Relaxed structures: Pm-3m LaB6(111) on Pm-3m LaMg(111)

1 cell of LaB6(111) on 1 of LaMg(111), with [1-10] along [10-1]; the film is strained by −4.4% and −4.4% in the plane and +3.5% along its normal. The learned potential PET-MAD placed the film on the substrate, for up to three pairs of terminations. DFT then relaxed up to 6 Å on each side of the interface, with the rest of the substrate held and the rest of the film rigid, and the same atoms of each slab alone.

The interface (30 B, 11 La and 6 Mg atoms), relaxed in r2SCAN+rVV10:
47
Lattice="5.6052 0 0 -2.8026 4.8542 0 0 0 38.4" pbc="T T F"
La 2.801 4.837 6.868
Mg -0.002 3.224 7.976
La 2.801 1.611 8.97
Mg 2.802 4.85 10.124
La -0.002 3.235 11.339
Mg 2.803 1.618 12.435
La 0 0 13.579
Mg 0.009 3.234 14.694
La 2.808 1.622 15.797
Mg 0 0.013 17.044
La 0.003 3.251 18.131
Mg 2.815 1.63 19.464
B -0.826 2.765 20.708
B 0.848 2.765 20.709
B 0.014 4.217 20.708
La 0.01 0.013 21.072
B 2.818 0.62 21.764
B 1.939 2.135 21.763
B 3.691 2.136 21.765
B 1.95 1.133 23.197
B 3.674 1.138 23.202
B 2.809 2.629 23.198
La 0.012 3.25 23.548
B 0.871 0.509 24.26
B 4.754 0.516 24.265
B 2.807 3.875 24.261
B 0.017 1.013 25.692
B -1.936 4.365 25.692
B 1.944 4.378 25.694
La 2.812 1.634 26.236
B 0.029 2.272 26.744
B -0.852 3.725 26.748
B 0.848 3.758 26.746
B -0.848 2.753 28.195
B 0.867 2.761 28.196
B 0.002 4.242 28.194
La 0.012 0.014 28.74
B 2.808 0.651 29.235
B 1.96 2.128 29.238
B 3.662 2.123 29.236
B 1.971 1.148 30.708
B 3.651 1.146 30.706
B 2.813 2.599 30.712
La 0.006 3.25 31.122
B 0.804 0.473 31.571
B 4.82 0.47 31.564
B 2.815 3.952 31.567

The slab of Pm-3m LaMg(111) alone (6 La and 6 Mg atoms), relaxed in r2SCAN+rVV10:
12
Lattice="5.6052 0 0 -2.8026 4.8542 0 0 0 25.6" pbc="T T F"
La 2.801 4.837 6.752
Mg -0.002 3.224 7.86
La 2.801 1.611 8.854
Mg 2.802 4.85 10.008
La -0.002 3.235 11.223
Mg 2.803 1.618 12.319
La 0 0 13.463
Mg 0.001 3.237 14.591
La 2.805 1.62 15.692
Mg 0.002 0.005 17.07
La -0.001 3.243 17.921
Mg 2.809 1.622 18.9

The strained slab of Pm-3m LaB6(111) alone (30 B and 5 La atoms), relaxed in r2SCAN+rVV10:
35
Lattice="5.6052 0 0 -2.8026 4.8542 0 0 0 24" pbc="T T F"
B -0.792 2.798 6.58
B 0.803 2.796 6.587
B 0.006 4.178 6.58
La 0.008 0.02 7.086
B 2.811 0.652 7.498
B 1.952 2.133 7.506
B 3.664 2.132 7.498
B 1.949 1.135 8.954
B 3.676 1.141 8.954
B 2.81 2.635 8.954
La 0.01 3.255 9.495
B 0.878 0.516 10.034
B 4.748 0.523 10.033
B 2.809 3.872 10.034
B 0.015 1.019 11.463
B -1.934 4.369 11.464
B 1.942 4.382 11.464
La 2.81 1.64 12.012
B 0.028 2.277 12.52
B -0.853 3.73 12.523
B 0.847 3.763 12.522
B -0.849 2.758 13.97
B 0.866 2.766 13.972
B 0.001 4.247 13.97
La 0.011 0.019 14.515
B 2.806 0.656 15.01
B 1.959 2.134 15.013
B 3.661 2.128 15.012
B 1.97 1.153 16.484
B 3.65 1.152 16.482
B 2.811 2.604 16.487
La 0.005 3.255 16.898
B 0.802 0.478 17.347
B 4.818 0.475 17.339
B 2.814 3.957 17.343

The interface (30 B, 11 La and 6 Mg atoms), relaxed in r2SCAN+rVV10:
47
Lattice="5.6052 0 0 -2.8026 4.8542 0 0 0 38.4" pbc="T T F"
Mg 0.003 3.224 6.956
La 2.803 1.605 7.876
Mg 2.802 4.842 8.767
La -0.004 3.231 10.104
Mg 2.803 1.615 11.238
La 0 0 12.34
Mg 0 3.236 13.485
La 2.8 1.621 14.831
Mg 0.001 0.001 15.641
La 0.006 3.233 16.8
Mg 2.804 1.617 18.284
La 5.603 0.002 19.005
B 1.967 1.141 20.631
B 3.63 1.139 20.623
B 2.8 2.58 20.63
La -0.008 3.241 21.222
B 0.871 0.508 21.661
B 4.725 0.507 21.659
B 2.801 3.846 21.66
B -0.009 0.997 23.107
B -1.949 4.364 23.109
B 1.938 4.36 23.107
La 2.798 1.621 23.485
B -0.009 2.245 24.163
B -0.867 3.741 24.166
B 0.858 3.734 24.163
B -0.873 2.748 25.598
B 0.851 2.736 25.598
B 0.002 4.236 25.597
La 5.599 0.004 26.14
B 2.817 0.642 26.648
B 1.936 2.095 26.652
B 3.636 2.128 26.65
B 1.94 1.123 28.099
B 3.655 1.131 28.1
B 2.79 2.612 28.098
La -0.003 3.238 28.643
B 0.845 0.493 29.14
B 4.748 0.498 29.142
B 2.793 3.875 29.139
B -0.005 0.969 30.616
B -1.969 4.371 30.61
B 1.957 4.372 30.612
La 2.794 1.62 31.026
B -0.002 2.322 31.471
B -0.8 3.694 31.468
B 0.789 3.697 31.475

The slab of Pm-3m LaMg(111) alone (6 La and 6 Mg atoms), relaxed in r2SCAN+rVV10:
12
Lattice="5.6052 0 0 -2.8026 4.8542 0 0 0 25.6" pbc="T T F"
Mg 0.003 3.224 6.748
La 2.803 1.605 7.668
Mg 2.802 4.842 8.558
La -0.004 3.231 9.896
Mg 2.803 1.615 11.03
La 0 0 12.132
Mg 0 3.236 13.276
La 2.799 1.623 14.456
Mg 0.002 0.003 15.54
La 0.002 3.242 16.704
Mg 2.803 1.629 17.829
La 0.002 0.01 18.861
